Relaxed structures: Mg2Zn3S4Se

In Mg2Zn3S4Se, every Mg atom was replaced by Be, Cd or Hg. Each began in the structure of Mg2Zn3S4Se, and the atoms and the lattice relaxed within its symmetry.

Mg2Zn3S4Se (I-4m2), relaxed in LDA (VASP):
{"group": "I-4m2", "cell": {"a": 3.853, "c": 27.609}, "sites": [["Mg", "4e", 0, 0, 0.1921], ["S", "4f", 0, 0.5, 0.0464], ["S", "4f", 0, 0.5, 0.6394], ["Se", "2c", 0, 0.5, 0.25], ["Zn", "2a", 0, 0, 0], ["Zn", "4e", 0, 0, 0.4072]]}

Mg2Zn3S4Se (I-4m2), relaxed in r2SCAN+D4 (our DFT code):
{"group": "I-4m2", "cell": {"a": 3.901, "c": 27.806}, "sites": [["Mg", "4e", 0, 0, 0.1925], ["S", "4f", 0, 0.5, 0.0466], ["S", "4f", 0, 0.5, 0.6403], ["Se", "2c", 0, 0.5, 0.25], ["Zn", "2a", 0, 0, 0], ["Zn", "4e", 0, 0, 0.4067]]}

Mg2Zn3S4Se (I-4m2), relaxed in PBE0+SOC (our DFT code):
{"group": "I-4m2", "cell": {"a": 3.928, "c": 28.009}, "sites": [["Mg", "4e", 0, 0, 0.1928], ["S", "4f", 0, 0.5, 0.0469], ["S", "4f", 0, 0.5, 0.641], ["Se", "2c", 0, 0.5, 0.25], ["Zn", "2a", 0, 0, 0], ["Zn", "4e", 0, 0, 0.4062]]}

Be2Zn3S4Se (I-4m2), relaxed in PBE0+SOC (our DFT code):
{"group": "I-4m2", "cell": {"a": 3.696, "c": 26.546}, "sites": [["Be", "4e", 0, 0, 0.202], ["S", "4f", 0, 0.5, 0.0531], ["S", "4f", 0, 0.5, 0.6598], ["Se", "2c", 0, 0.5, 0.25], ["Zn", "2a", 0, 0, 0], ["Zn", "4e", 0, 0, 0.3938]]}

Be2Zn3S4Se (I-4m2), relaxed in HSE06 (our DFT code):
{"group": "I-4m2", "cell": {"a": 3.698, "c": 26.566}, "sites": [["Be", "4e", 0, 0, 0.2021], ["S", "4f", 0, 0.5, 0.0532], ["S", "4f", 0, 0.5, 0.6599], ["Se", "2c", 0, 0.5, 0.25], ["Zn", "2a", 0, 0, 0], ["Zn", "4e", 0, 0, 0.3937]]}

Cd2Zn3S4Se (I-4m2), relaxed in PBEsol (our DFT code):
{"group": "I-4m2", "cell": {"a": 3.93, "c": 28.297}, "sites": [["Cd", "4e", 0, 0, 0.1902], ["S", "4f", 0, 0.5, 0.0451], ["S", "4f", 0, 0.5, 0.6351], ["Se", "2c", 0, 0.5, 0.25], ["Zn", "2a", 0, 0, 0], ["Zn", "4e", 0, 0, 0.4098]]}

Cd2Zn3S4Se (I-4m2), relaxed in LDA (VASP):
{"group": "I-4m2", "cell": {"a": 3.892, "c": 28.048}, "sites": [["Cd", "4e", 0, 0, 0.1901], ["S", "4f", 0, 0.5, 0.045], ["S", "4f", 0, 0.5, 0.6348], ["Se", "2c", 0, 0.5, 0.25], ["Zn", "2a", 0, 0, 0], ["Zn", "4e", 0, 0, 0.4099]]}

Cd2Zn3S4Se (I-4m2), relaxed in r2SCAN+D4 (our DFT code):
{"group": "I-4m2", "cell": {"a": 3.942, "c": 28.42}, "sites": [["Cd", "4e", 0, 0, 0.19], ["S", "4f", 0, 0.5, 0.045], ["S", "4f", 0, 0.5, 0.6347], ["Se", "2c", 0, 0.5, 0.25], ["Zn", "2a", 0, 0, 0], ["Zn", "4e", 0, 0, 0.4101]]}

Cd2Zn3S4Se (I-4m2), relaxed in PBE0+SOC (our DFT code):
{"group": "I-4m2", "cell": {"a": 3.976, "c": 28.548}, "sites": [["Cd", "4e", 0, 0, 0.1905], ["S", "4f", 0, 0.5, 0.0453], ["S", "4f", 0, 0.5, 0.6357], ["Se", "2c", 0, 0.5, 0.25], ["Zn", "2a", 0, 0, 0], ["Zn", "4e", 0, 0, 0.4094]]}

Cd2Zn3S4Se (I-4m2), relaxed in HSE06 (our DFT code):
{"group": "I-4m2", "cell": {"a": 3.981, "c": 28.574}, "sites": [["Cd", "4e", 0, 0, 0.1905], ["S", "4f", 0, 0.5, 0.0453], ["S", "4f", 0, 0.5, 0.6357], ["Se", "2c", 0, 0.5, 0.25], ["Zn", "2a", 0, 0, 0], ["Zn", "4e", 0, 0, 0.4094]]}

Hg2Zn3S4Se (I-4m2), relaxed in PBE0+SOC (our DFT code):
{"group": "I-4m2", "cell": {"a": 3.978, "c": 28.623}, "sites": [["Hg", "4e", 0, 0, 0.1901], ["S", "4f", 0, 0.5, 0.0452], ["S", "4f", 0, 0.5, 0.6351], ["Se", "2c", 0, 0.5, 0.25], ["Zn", "2a", 0, 0, 0], ["Zn", "4e", 0, 0, 0.4097]]}

Cd2Zn3S4Se (I-4m2), held on the lattice of Mg2Zn3S4Se, relaxed in r2SCAN (our DFT code):
{"group": "I-4m2", "cell": {"a": 3.916, "c": 27.899}, "sites": [["Cd", "4e", 0, 0, 0.1899], ["S", "4f", 0, 0.5, 0.0449], ["S", "4f", 0, 0.5, 0.6345], ["Se", "2c", 0, 0.5, 0.25], ["Zn", "2a", 0, 0, 0], ["Zn", "4e", 0, 0, 0.4102]]}

Cd2Zn3S4Se (I-4m2), held on the lattice of Mg2Zn3S4Se, relaxed in PBEsol (our DFT code):
{"group": "I-4m2", "cell": {"a": 3.893, "c": 27.852}, "sites": [["Cd", "4e", 0, 0, 0.19], ["S", "4f", 0, 0.5, 0.045], ["S", "4f", 0, 0.5, 0.6349], ["Se", "2c", 0, 0.5, 0.25], ["Zn", "2a", 0, 0, 0], ["Zn", "4e", 0, 0, 0.4099]]}

Cd2Zn3S4Se (I-4m2), held on the lattice of Mg2Zn3S4Se, relaxed in PBE0+SOC (our DFT code):
{"group": "I-4m2", "cell": {"a": 3.928, "c": 28.01}, "sites": [["Cd", "4e", 0, 0, 0.1903], ["S", "4f", 0, 0.5, 0.0452], ["S", "4f", 0, 0.5, 0.6354], ["Se", "2c", 0, 0.5, 0.25], ["Zn", "2a", 0, 0, 0], ["Zn", "4e", 0, 0, 0.4096]]}

Cd2Zn3S4Se (I-4m2), held on the lattice of Mg2Zn3S4Se, relaxed in HSE06 (our DFT code):
{"group": "I-4m2", "cell": {"a": 3.932, "c": 28.021}, "sites": [["Cd", "4e", 0, 0, 0.1903], ["S", "4f", 0, 0.5, 0.0452], ["S", "4f", 0, 0.5, 0.6354], ["Se", "2c", 0, 0.5, 0.25], ["Zn", "2a", 0, 0, 0], ["Zn", "4e", 0, 0, 0.4096]]}
